Relaxed structures: Mg10SeSTe8

In Mg10SeSTe8, every Mg atom was replaced by Ca or Zn. Each began in the structure of Mg10SeSTe8, and the atoms and the lattice relaxed within its symmetry.

Mg10SeSTe8 (C222), relaxed in PBEsol (VASP):
{"group": "C222", "cell": {"a": 6.338, "b": 31.195, "c": 6.338}, "sites": [["Mg", "4k", 0.25, 0.25, 0.7524], ["Mg", "8l", 0.2426, 0.0398, 0.7575], ["Mg", "8l", 0.2483, 0.3555, 0.2522], ["S", "2a", 0, 0, 0], ["Se", "2c", 0, 0.5, 0.5], ["Te", "4g", 0, 0.1968, 0], ["Te", "4g", 0, 0.4079, 0], ["Te", "4h", 0, 0.092, 0.5], ["Te", "4h", 0, 0.3022, 0.5]]}
